Relaxed point defects in HgCdO2 (C2/m)

Each is one defect in a periodic cell, named by the atoms that it adds and removes. Nearby atoms may have rearranged, and its site needn't be the most stable one. Unless it was free, the lattice is the bulk crystal's, which may come from another functional.

V in place of one Cd atom (Cd15Hg16O32V, charge +3), relaxed in r2SCAN:
64
Lattice="-4.7361 6.9451 -6.3433 -4.7361 -6.9451 -6.3433 -7.326 6.9451 5.8671" pbc="T T T"
O -9.259 0.331 -10.634
V -10.125 1.744 -9.634
Cd -7.105 -3.471 -9.484
O -10.975 3.133 -8.626
O -8.587 1.741 -8.529
O -8.194 -1.651 -8.415
Hg -13.781 5.212 -6.702
Hg -10.721 0.086 -6.631
Hg -7.927 1.736 -6.578
Hg -10.72 3.386 -6.625
Hg -7.748 -1.738 -6.462
Hg -7.754 5.209 -6.466
Hg -4.779 -6.861 -6.293
Hg -4.781 -3.555 -6.302
Hg -4.751 0.025 -6.332
Hg -4.751 3.454 -6.329
O -10.387 -0.033 -4.677
O -7.368 1.736 -4.672
O -10.386 3.51 -4.674
O -13.403 5.216 -4.744
O -13.482 8.682 -4.734
O -10.322 6.988 -4.648
O -7.305 -1.827 -4.507
O -7.305 5.299 -4.513
O -4.325 -0.009 -4.376
O -4.325 3.488 -4.374
O -6.91 8.679 -4.402
O -4.534 -3.809 -4.299
Cd -14.426 6.936 -3.662
Cd -11.414 1.736 -3.529
Cd -11.415 5.25 -3.53
Cd -11.415 8.683 -3.532
Cd -8.397 0.002 -3.445
Cd -8.395 3.477 -3.445
Cd -8.405 6.936 -3.399
Cd -5.382 -1.718 -3.295
Cd -5.383 1.739 -3.294
Cd -5.381 5.2 -3.293
Cd -2.369 -0.001 -3.14
O -12.441 3.507 -2.386
O -12.507 6.988 -2.415
O -12.504 10.38 -2.413
O -9.425 -1.737 -2.318
O -9.43 1.741 -2.34
O -9.425 5.218 -2.317
O -6.239 7.279 -2.289
O -9.344 8.685 -2.329
O -6.44 -0.011 -2.211
O -6.439 3.49 -2.213
O -3.464 -1.826 -2.077
O -3.399 1.736 -1.915
Hg -9.073 1.74 -0.373
Hg -9.047 5.211 -0.358
Hg -6.013 0.023 -0.256
Hg -6.016 3.456 -0.257
Hg -9.016 8.683 -0.346
Hg -2.842 1.735 -0.009
O -8.67 5.202 1.601
O -8.659 8.681 1.62
O -5.59 3.436 1.695
Cd -9.685 3.48 2.685
Cd -6.68 5.174 2.814
Cd -3.676 3.485 2.942
O -7.708 6.914 3.964

V in place of one Cd atom (Cd15Hg16O32V, charge +1, atomic moments summing to 1.8 μB), loosely relaxed in r2SCAN:
64
Lattice="-4.7361 6.9451 -6.3433 -4.7361 -6.9451 -6.3433 -7.326 6.9451 5.8671" pbc="T T T"
O -9.188 0.247 -10.668
Cd -13.11 3.466 -9.742
V -10.119 1.738 -9.635
Cd -7.105 -3.477 -9.479
Cd -7.128 0.009 -9.531
Cd -7.138 3.451 -9.524
O -11.051 3.226 -8.603
O -8.444 1.712 -8.503
O -8.181 -1.7 -8.415
Hg -13.781 5.211 -6.703
Hg -10.727 0.089 -6.632
Hg -10.715 3.411 -6.622
Hg -7.751 -1.735 -6.464
Hg -7.899 1.753 -6.541
Hg -7.751 5.21 -6.464
Hg -4.786 -6.882 -6.306
Hg -4.776 -3.558 -6.296
Hg -4.768 0.007 -6.333
Hg -4.758 3.461 -6.338
O -13.412 8.683 -4.751
O -10.383 -0.027 -4.668
O -10.379 3.507 -4.653
O -13.402 5.222 -4.745
O -7.338 1.745 -4.615
O -10.319 6.979 -4.639
O -7.321 -1.771 -4.514
O -7.318 5.261 -4.511
O -4.335 -0.028 -4.382
O -4.324 3.491 -4.387
O -7.058 8.707 -4.427
O -4.486 -3.723 -4.305
Cd -11.414 1.738 -3.53
Cd -11.412 5.239 -3.525
Cd -11.414 8.683 -3.53
Cd -8.398 0.008 -3.45
Cd -8.392 3.483 -3.443
Cd -8.365 6.971 -3.405
Cd -5.391 -1.763 -3.282
Cd -5.383 1.737 -3.292
Cd -5.375 5.238 -3.303
Cd -2.374 -0.008 -3.143
O -12.446 3.503 -2.393
O -12.512 6.977 -2.418
O -12.509 10.389 -2.422
O -9.424 -1.746 -2.318
O -9.432 1.744 -2.333
O -9.419 5.241 -2.317
O -6.281 7.198 -2.28
O -9.416 8.684 -2.309
O -6.442 -0.017 -2.198
O -6.431 3.503 -2.202
O -3.449 -1.786 -2.074
O -3.428 1.73 -1.971
Hg -9.049 1.74 -0.373
Hg -9.046 5.211 -0.359
Hg -5.999 3.47 -0.252
Hg -9.043 8.681 -0.343
Hg -6.008 0.015 -0.247
Hg -2.868 1.721 -0.046
O -8.673 5.18 1.598
O -8.66 8.677 1.617
O -5.58 3.445 1.701
Cd -6.68 5.182 2.808
O -7.713 6.914 3.936

V in place of one Cd atom (Cd15Hg16O32V, charge +2, atomic moments summing to 0.9 μB), loosely relaxed in r2SCAN:
64
Lattice="-4.7361 6.9451 -6.3433 -4.7361 -6.9451 -6.3433 -7.326 6.9451 5.8671" pbc="T T T"
O -9.253 0.295 -10.64
V -10.125 1.738 -9.629
Cd -7.108 -3.472 -9.486
Cd -7.12 0.005 -9.533
O -10.998 3.171 -8.632
O -8.517 1.737 -8.529
O -8.194 -1.667 -8.422
Hg -13.784 5.209 -6.71
Hg -10.718 0.094 -6.638
Hg -7.94 1.737 -6.563
Hg -10.718 3.38 -6.636
Hg -7.752 -1.734 -6.471
Hg -7.754 5.209 -6.473
Hg -4.797 -6.852 -6.292
Hg -4.796 -3.565 -6.291
Hg -4.763 0.017 -6.337
Hg -4.764 3.46 -6.337
O -10.39 -0.029 -4.676
O -10.389 3.506 -4.674
O -13.412 5.222 -4.75
O -13.455 8.683 -4.744
O -7.362 1.737 -4.65
O -10.329 6.981 -4.647
O -7.311 -1.803 -4.52
O -7.313 5.279 -4.522
O -4.329 -0.014 -4.384
O -4.33 3.489 -4.384
O -7.007 8.684 -4.403
O -4.516 -3.769 -4.296
Cd -8.399 0.001 -3.451
Cd -11.417 1.738 -3.53
Cd -8.399 3.476 -3.451
Cd -11.419 5.241 -3.532
Cd -11.421 8.684 -3.532
Cd -8.394 6.954 -3.414
Cd -8.393 10.413 -3.413
Cd -5.385 -1.736 -3.3
Cd -5.386 1.738 -3.296
Cd -5.386 5.212 -3.3
Cd -2.381 -3.473 -3.19
Cd -2.37 0.003 -3.144
O -12.447 3.505 -2.387
O -12.515 6.978 -2.421
O -12.514 10.389 -2.421
O -9.419 -1.749 -2.326
O -9.435 1.739 -2.338
O -9.42 5.228 -2.327
O -6.261 7.246 -2.291
O -9.39 8.684 -2.323
O -6.44 -0.018 -2.211
O -6.441 3.493 -2.211
O -3.46 -1.804 -2.08
O -3.409 1.736 -1.943
Hg -9.069 1.739 -0.374
Hg -9.047 5.214 -0.367
Hg -9.033 8.684 -0.35
Hg -6.011 0.015 -0.257
Hg -6.012 3.462 -0.257
Hg -2.837 1.737 -0.028
O -8.675 5.199 1.593
O -8.658 8.684 1.612
O -5.591 3.441 1.695
Cd -6.681 5.18 2.811
O -7.71 6.915 3.954
